Relaxed structures from a DFT study of these cases:
- the etch reaction Mo(s) + CO(g) → Mo(CO)(g) of bulk Mo (Im-3m)
- the reaction Mo* + CO(g) → Mo(CO)(g) at the added Mo atom (originally bonded to 4 Mo) on Mo(110) with an adatom
- the reaction Mo(CO)* → Mo(CO)(g) at the added Mo atom (originally bonded to 4 Mo) on Mo(110) with an adatom
- the added Mo atom (originally bonded to 4 Mo) carrying 1 CO on Mo(110) with an adatom
- the reaction Mo* + CO(g) → Mo(CO)* at the added Mo atom (originally bonded to 4 Mo) on Mo(110) with an adatom

They can include metastable forms and reference structures, such as a clean host or a free molecule. Learned potentials proposed many of the starting structures, and made any amorphous part.

A slab (76 Mo atoms), relaxed in r2SCAN+rVV10 with the first 25 atoms held:
76
Lattice="15.7201 0 0 7.8601 11.1158 0 0 0 25" pbc="T T F"
Mo 0 0 6
Mo 3.144 0 6
Mo 6.288 0 6
Mo 9.432 0 6
Mo 12.576 0 6
Mo 1.572 2.223 6
Mo 4.716 2.223 6
Mo 7.86 2.223 6
Mo 11.004 2.223 6
Mo 14.148 2.223 6
Mo 3.144 4.446 6
Mo 6.288 4.446 6
Mo 9.432 4.446 6
Mo 12.576 4.446 6
Mo 15.72 4.446 6
Mo 4.716 6.67 6
Mo 7.86 6.67 6
Mo 11.004 6.67 6
Mo 14.148 6.67 6
Mo 17.292 6.67 6
Mo 6.288 8.893 6
Mo 9.432 8.893 6
Mo 12.576 8.893 6
Mo 15.72 8.893 6
Mo 18.864 8.893 6
Mo 1.571 0.003 8.14
Mo 4.718 0.003 8.14
Mo 7.863 -0.001 8.141
Mo 14.146 -0.001 8.142
Mo 3.144 2.225 8.149
Mo 6.289 2.216 8.144
Mo 9.423 2.217 8.138
Mo 12.586 2.217 8.138
Mo 15.72 2.216 8.144
Mo 7.827 4.446 8.12
Mo 11.004 4.446 8.106
Mo 14.182 4.446 8.12
Mo 6.289 6.677 8.144
Mo 9.423 6.675 8.138
Mo 12.586 6.675 8.138
Mo 15.719 6.677 8.144
Mo 18.864 6.668 8.149
Mo 7.863 8.894 8.142
Mo 14.146 8.893 8.142
Mo 17.291 8.89 8.14
Mo 20.438 8.89 8.14
Mo 11.004 0.005 8.151
Mo 4.71 4.446 8.152
Mo 17.298 4.446 8.151
Mo 11.004 8.888 8.151
Mo 0.008 0.002 10.296
Mo 3.144 0.006 10.29
Mo 6.28 0.002 10.296
Mo 9.439 0.001 10.288
Mo 12.569 0.002 10.288
Mo 1.576 2.208 10.295
Mo 4.712 2.208 10.295
Mo 7.858 2.179 10.3
Mo 14.151 2.179 10.299
Mo 3.144 4.446 10.29
Mo 6.303 4.447 10.258
Mo 9.421 4.447 10.302
Mo 12.587 4.446 10.302
Mo 15.706 4.446 10.258
Mo 7.858 6.714 10.299
Mo 14.15 6.713 10.3
Mo 17.296 6.684 10.294
Mo 20.432 6.684 10.295
Mo 9.439 8.891 10.289
Mo 12.569 8.891 10.289
Mo 15.728 8.891 10.296
Mo 18.864 8.887 10.29
Mo 22 8.891 10.296
Mo 11.004 2.266 10.395
Mo 11.004 6.627 10.394
Mo 11.004 4.447 12.093

A slab (1 C, 76 Mo and 1 O atoms), relaxed in r2SCAN+rVV10 with the first 25 atoms held:
78
Lattice="15.7201 0 0 7.8601 11.1158 0 0 0 25" pbc="T T F"
Mo 0 0 6
Mo 3.144 0 6
Mo 6.288 0 6
Mo 9.432 0 6
Mo 12.576 0 6
Mo 1.572 2.223 6
Mo 4.716 2.223 6
Mo 7.86 2.223 6
Mo 11.004 2.223 6
Mo 14.148 2.223 6
Mo 3.144 4.446 6
Mo 6.288 4.446 6
Mo 9.432 4.446 6
Mo 12.576 4.446 6
Mo 15.72 4.446 6
Mo 4.716 6.67 6
Mo 7.86 6.67 6
Mo 11.004 6.67 6
Mo 14.148 6.67 6
Mo 17.292 6.67 6
Mo 6.288 8.893 6
Mo 9.432 8.893 6
Mo 12.576 8.893 6
Mo 15.72 8.893 6
Mo 18.864 8.893 6
Mo 1.574 0.001 8.143
Mo 4.72 0.001 8.142
Mo 10.999 0 8.144
Mo 3.135 2.226 8.147
Mo 6.26 2.213 8.109
Mo 9.421 2.22 8.133
Mo 12.593 2.216 8.126
Mo 15.722 2.216 8.15
Mo 7.814 4.433 8.119
Mo 14.168 4.447 8.128
Mo 4.703 4.451 8.148
Mo 11.002 4.453 8.113
Mo 6.289 6.679 8.138
Mo 9.428 6.675 8.141
Mo 12.584 6.678 8.148
Mo 15.716 6.671 8.144
Mo 18.861 6.67 8.149
Mo 7.864 8.895 8.134
Mo 11.011 8.89 8.147
Mo 14.147 8.891 8.142
Mo 17.286 8.895 8.145
Mo 20.436 8.891 8.136
Mo 22.007 11.112 8.138
Mo 7.857 0.004 8.166
Mo 17.293 4.445 8.152
Mo 3.145 0.004 10.285
Mo 1.58 2.211 10.295
Mo 4.745 2.21 10.275
Mo 11.044 2.214 10.334
Mo 14.157 2.176 10.287
Mo 12.58 4.441 10.319
Mo 18.863 4.448 10.29
Mo 6.289 4.463 10.255
Mo 9.407 4.476 10.287
Mo 15.705 4.452 10.265
Mo 7.852 6.727 10.29
Mo 14.147 6.717 10.306
Mo 17.294 6.675 10.294
Mo 20.423 6.684 10.293
Mo 6.286 8.891 10.292
Mo 9.44 8.891 10.288
Mo 12.566 8.879 10.298
Mo 15.728 8.886 10.294
Mo 18.857 8.903 10.288
Mo 7.873 11.109 10.299
Mo 14.149 11.107 10.293
Mo 17.309 11.113 10.321
Mo 20.444 11.092 10.289
Mo 7.89 2.247 10.399
Mo 11.001 6.643 10.413
C 9.353 2.634 11.837
Mo 10.929 4.298 12.137
O 9.693 2.808 13.05

A slab (1 C, 76 Mo and 1 O atoms), relaxed in r2SCAN+rVV10 with the first 25 atoms held:
78
Lattice="15.7201 0 0 7.8601 11.1158 0 0 0 25" pbc="T T F"
Mo 0 0 6
Mo 3.144 0 6
Mo 6.288 0 6
Mo 9.432 0 6
Mo 12.576 0 6
Mo 1.572 2.223 6
Mo 4.716 2.223 6
Mo 7.86 2.223 6
Mo 11.004 2.223 6
Mo 14.148 2.223 6
Mo 3.144 4.446 6
Mo 6.288 4.446 6
Mo 9.432 4.446 6
Mo 12.576 4.446 6
Mo 15.72 4.446 6
Mo 4.716 6.67 6
Mo 7.86 6.67 6
Mo 11.004 6.67 6
Mo 14.148 6.67 6
Mo 17.292 6.67 6
Mo 6.288 8.893 6
Mo 9.432 8.893 6
Mo 12.576 8.893 6
Mo 15.72 8.893 6
Mo 18.864 8.893 6
Mo 1.573 0.003 8.146
Mo 4.722 0.002 8.146
Mo 3.141 2.226 8.15
Mo 6.263 2.224 8.113
Mo 9.419 2.226 8.145
Mo 12.606 2.217 8.121
Mo 15.726 2.219 8.145
Mo 4.708 4.445 8.149
Mo 7.831 4.43 8.127
Mo 11.008 4.445 8.118
Mo 14.177 4.446 8.124
Mo 6.294 6.674 8.139
Mo 9.428 6.683 8.133
Mo 12.585 6.672 8.143
Mo 15.72 6.67 8.137
Mo 18.869 6.667 8.146
Mo 7.862 8.897 8.132
Mo 11.01 8.897 8.141
Mo 14.149 8.889 8.136
Mo 17.285 8.889 8.134
Mo 20.44 8.887 8.132
Mo 22.007 11.115 8.137
Mo 7.857 0.02 8.175
Mo 11.001 -0.001 8.153
Mo 17.302 4.445 8.152
Mo 6.31 4.428 10.245
Mo 3.143 0.009 10.287
Mo 1.579 2.207 10.296
Mo 4.73 2.208 10.288
Mo 11.019 2.181 10.342
Mo 14.147 2.195 10.283
Mo 3.148 4.447 10.285
Mo 12.55 4.429 10.339
Mo 9.437 4.529 10.312
Mo 15.694 4.451 10.266
Mo 7.856 6.715 10.293
Mo 11.002 6.698 10.345
Mo 14.141 6.692 10.3
Mo 17.288 6.682 10.292
Mo 20.431 6.687 10.291
Mo 9.44 8.901 10.286
Mo 12.573 8.879 10.297
Mo 15.72 8.868 10.306
Mo 18.862 8.875 10.298
Mo 22.003 8.891 10.294
Mo 17.301 11.03 10.292
Mo 7.869 11.11 10.3
Mo 14.14 11.113 10.277
Mo 20.441 11.092 10.285
Mo 7.917 2.258 10.471
C 9.653 2.786 11.832
Mo 10.956 4.395 12.187
O 8.624 2.245 12.429

A slab (1 C, 76 Mo and 1 O atoms), relaxed in r2SCAN+rVV10 with the first 25 atoms held:
78
Lattice="15.7201 0 0 7.8601 11.1158 0 0 0 25" pbc="T T F"
Mo 0 0 6
Mo 3.144 0 6
Mo 6.288 0 6
Mo 9.432 0 6
Mo 12.576 0 6
Mo 1.572 2.223 6
Mo 4.716 2.223 6
Mo 7.86 2.223 6
Mo 11.004 2.223 6
Mo 14.148 2.223 6
Mo 3.144 4.446 6
Mo 6.288 4.446 6
Mo 9.432 4.446 6
Mo 12.576 4.446 6
Mo 15.72 4.446 6
Mo 4.716 6.67 6
Mo 7.86 6.67 6
Mo 11.004 6.67 6
Mo 14.148 6.67 6
Mo 17.292 6.67 6
Mo 6.288 8.893 6
Mo 9.432 8.893 6
Mo 12.576 8.893 6
Mo 15.72 8.893 6
Mo 18.864 8.893 6
Mo 1.567 0.006 8.141
Mo 4.722 0.006 8.142
Mo 3.144 2.228 8.149
Mo 6.3 2.22 8.147
Mo 9.415 2.224 8.131
Mo 12.594 2.224 8.131
Mo 15.709 2.219 8.147
Mo 11.004 4.444 8.12
Mo 7.834 4.452 8.119
Mo 14.174 4.452 8.119
Mo 6.293 6.674 8.143
Mo 9.429 6.674 8.143
Mo 12.58 6.674 8.143
Mo 15.716 6.673 8.142
Mo 7.863 8.893 8.139
Mo 11.005 8.893 8.145
Mo 14.146 8.893 8.139
Mo 17.289 8.888 8.134
Mo 20.439 8.888 8.134
Mo 15.728 11.11 8.146
Mo 22.001 11.11 8.146
Mo 11.004 0.004 8.159
Mo 4.711 4.445 8.151
Mo 17.298 4.445 8.151
Mo 18.865 6.668 8.15
Mo 3.144 0.012 10.291
Mo 1.582 2.21 10.296
Mo 4.706 2.21 10.296
Mo 7.836 2.205 10.274
Mo 14.172 2.204 10.274
Mo 3.144 4.442 10.296
Mo 6.3 4.451 10.261
Mo 9.439 4.462 10.326
Mo 12.569 4.462 10.325
Mo 15.708 4.452 10.261
Mo 7.86 6.713 10.298
Mo 14.148 6.713 10.299
Mo 17.295 6.678 10.29
Mo 20.433 6.678 10.29
Mo 9.439 8.893 10.287
Mo 12.569 8.892 10.287
Mo 15.724 8.891 10.298
Mo 18.864 8.884 10.289
Mo 22.004 8.893 10.298
Mo 7.876 11.111 10.293
Mo 14.132 11.112 10.293
Mo 17.287 11.076 10.297
Mo 20.442 11.075 10.297
Mo 11.004 6.646 10.382
Mo 11.005 2.184 10.474
Mo 11.004 4.376 12.164
C 11.006 2.162 12.44
O 11.005 2.452 13.604

A slab (1 C, 76 Mo and 1 O atoms), relaxed in r2SCAN+rVV10 with the first 25 atoms held:
78
Lattice="15.7201 0 0 7.8601 11.1158 0 0 0 25" pbc="T T F"
Mo 0 0 6
Mo 3.144 0 6
Mo 6.288 0 6
Mo 9.432 0 6
Mo 12.576 0 6
Mo 1.572 2.223 6
Mo 4.716 2.223 6
Mo 7.86 2.223 6
Mo 11.004 2.223 6
Mo 14.148 2.223 6
Mo 3.144 4.446 6
Mo 6.288 4.446 6
Mo 9.432 4.446 6
Mo 12.576 4.446 6
Mo 15.72 4.446 6
Mo 4.716 6.67 6
Mo 7.86 6.67 6
Mo 11.004 6.67 6
Mo 14.148 6.67 6
Mo 17.292 6.67 6
Mo 6.288 8.893 6
Mo 9.432 8.893 6
Mo 12.576 8.893 6
Mo 15.72 8.893 6
Mo 18.864 8.893 6
Mo 1.57 0.005 8.134
Mo 4.719 0.004 8.134
Mo 7.863 0 8.139
Mo 11.004 0 8.145
Mo 14.145 0 8.139
Mo 6.292 2.219 8.142
Mo 9.429 2.219 8.143
Mo 12.579 2.219 8.143
Mo 15.716 2.219 8.142
Mo 7.834 4.44 8.119
Mo 11.004 4.449 8.12
Mo 14.175 4.44 8.119
Mo 6.299 6.673 8.147
Mo 9.414 6.669 8.131
Mo 12.594 6.669 8.131
Mo 15.709 6.673 8.147
Mo 18.864 6.666 8.149
Mo 7.868 8.899 8.146
Mo 14.141 8.898 8.146
Mo 17.287 8.886 8.141
Mo 20.442 8.886 8.141
Mo 3.145 2.224 8.15
Mo 4.711 4.447 8.151
Mo 17.298 4.447 8.151
Mo 11.004 8.889 8.159
Mo 0.004 0.001 10.298
Mo 3.144 0.008 10.289
Mo 6.283 0.001 10.298
Mo 9.439 0.001 10.287
Mo 12.57 0.001 10.287
Mo 1.575 2.214 10.29
Mo 4.713 2.214 10.29
Mo 7.86 2.181 10.299
Mo 14.148 2.18 10.299
Mo 6.3 4.441 10.261
Mo 9.439 4.431 10.325
Mo 12.569 4.43 10.325
Mo 15.708 4.441 10.261
Mo 18.864 4.45 10.295
Mo 7.836 6.688 10.274
Mo 14.172 6.689 10.274
Mo 17.302 6.683 10.296
Mo 20.427 6.683 10.296
Mo 9.427 8.932 10.297
Mo 12.581 8.932 10.297
Mo 15.736 8.895 10.293
Mo 18.864 8.881 10.291
Mo 21.992 8.897 10.293
Mo 11.004 2.246 10.382
Mo 11.004 6.708 10.473
Mo 11.004 4.516 12.164
C 11.002 6.73 12.44
O 11.002 6.442 13.605

A slab (75 Mo atoms), relaxed in r2SCAN+rVV10 with the first 25 atoms held:
75
Lattice="15.7201 0 0 7.8601 11.1158 0 0 0 25" pbc="T T F"
Mo 0 0 6
Mo 3.144 0 6
Mo 6.288 0 6
Mo 9.432 0 6
Mo 12.576 0 6
Mo 1.572 2.223 6
Mo 4.716 2.223 6
Mo 7.86 2.223 6
Mo 11.004 2.223 6
Mo 14.148 2.223 6
Mo 3.144 4.446 6
Mo 6.288 4.446 6
Mo 9.432 4.446 6
Mo 12.576 4.446 6
Mo 15.72 4.446 6
Mo 4.716 6.67 6
Mo 7.86 6.67 6
Mo 11.004 6.67 6
Mo 14.148 6.67 6
Mo 17.292 6.67 6
Mo 6.288 8.893 6
Mo 9.432 8.893 6
Mo 12.576 8.893 6
Mo 15.72 8.893 6
Mo 18.864 8.893 6
Mo 1.572 0 8.144
Mo 4.716 0 8.145
Mo 7.86 0 8.144
Mo 11.005 0 8.145
Mo 14.149 0 8.145
Mo 3.144 2.223 8.145
Mo 6.287 2.223 8.145
Mo 9.433 2.223 8.145
Mo 12.577 2.223 8.145
Mo 15.72 2.223 8.144
Mo 4.716 4.446 8.145
Mo 7.861 4.446 8.144
Mo 11.005 4.447 8.145
Mo 14.148 4.447 8.145
Mo 17.292 4.446 8.144
Mo 6.288 6.669 8.144
Mo 9.433 6.67 8.144
Mo 12.576 6.67 8.145
Mo 15.721 6.67 8.143
Mo 18.865 6.669 8.145
Mo 7.86 8.892 8.144
Mo 11.004 8.893 8.145
Mo 14.148 8.892 8.145
Mo 17.293 8.893 8.144
Mo 20.437 8.893 8.145
Mo 0.001 0 10.29
Mo 3.143 0 10.289
Mo 6.289 0 10.288
Mo 9.432 -0.001 10.29
Mo 12.576 0 10.29
Mo 1.571 2.222 10.289
Mo 4.716 2.225 10.288
Mo 7.86 2.224 10.289
Mo 11.003 2.222 10.288
Mo 14.149 2.222 10.289
Mo 3.143 4.446 10.289
Mo 6.289 4.446 10.29
Mo 9.43 4.447 10.289
Mo 12.576 4.448 10.289
Mo 15.72 4.449 10.289
Mo 4.716 6.668 10.288
Mo 7.86 6.67 10.289
Mo 11.004 6.669 10.29
Mo 14.148 6.672 10.291
Mo 17.29 6.668 10.289
Mo 6.289 8.895 10.289
Mo 9.43 8.892 10.289
Mo 12.575 8.891 10.289
Mo 15.72 8.892 10.289
Mo 18.863 8.894 10.288

A molecule (1 C, 1 Mo and 1 O atoms, net moment 4 μB), relaxed in r2SCAN+rVV10:
3
pbc="F F F"
Mo 1.147 0.133 -1.201
C -0.172 -0.02 0.18
O -0.975 -0.113 1.021

A molecule (1 C, 1 Mo and 1 O atoms), relaxed in r2SCAN+rVV10:
3
pbc="F F F"
Mo 0.931 -1.323 0.133
C -0.126 0.179 -0.018
O -0.805 1.144 -0.115
